Relaxed structures from a DFT study of one Bi atom on free-standing monolayer 1H-TaS2 with two S vacancies, one in each face and as close as they can be

They can include metastable forms and reference structures, such as a clean host or a free molecule. Learned potentials proposed many of the starting structures, and made any amorphous part.

A slab (BiS30Ta16), relaxed in rev-vdW-DF2:
47
Lattice="13.3021 0 0 -6.6511 11.52 0 0 0 17" pbc="T T F"
S 3.257 0.025 6.511
S 6.651 0.006 6.508
S 10.033 0.025 6.502
S 1.649 2.812 6.504
S 11.647 2.82 6.502
S 4.972 2.88 6.536
S 8.318 2.878 6.521
S -0.005 5.769 6.536
S 3.329 5.758 6.515
S 6.643 5.774 6.536
S 9.972 5.758 6.508
S -1.659 8.638 6.526
S 1.653 8.64 6.536
S 5.04 8.686 6.504
S 8.258 8.687 6.511
Ta 1.538 0.886 8.01
Ta 11.752 0.895 7.999
Ta 6.653 9.745 8.01
Ta 5.001 0.94 8.077
Ta 8.31 0.954 8.075
Ta 0.003 3.796 8.065
Ta 3.3 3.85 8.083
Ta 6.663 3.833 8.089
Ta 9.98 3.847 8.075
Ta -1.685 6.719 8.092
Ta 1.682 6.709 8.094
Ta 4.967 6.737 8.083
Ta 8.337 6.719 8.077
Ta -3.354 9.617 8.07
Ta -0.01 9.62 8.092
Ta 3.366 9.62 8.065
S 3.235 0.003 9.612
S 10.061 0 9.611
S -1.621 2.808 9.611
S 1.61 2.804 9.62
S 4.962 2.871 9.634
S 8.332 2.87 9.643
S -0.006 5.748 9.636
S 6.646 5.787 9.634
S -1.674 8.647 9.645
S 1.671 8.651 9.635
S 5.028 8.724 9.62
S 8.266 8.717 9.612
S 6.653 0.015 9.662
S 3.335 5.755 9.663
S 9.965 5.752 9.662
Bi 13.266 0.019 10.498
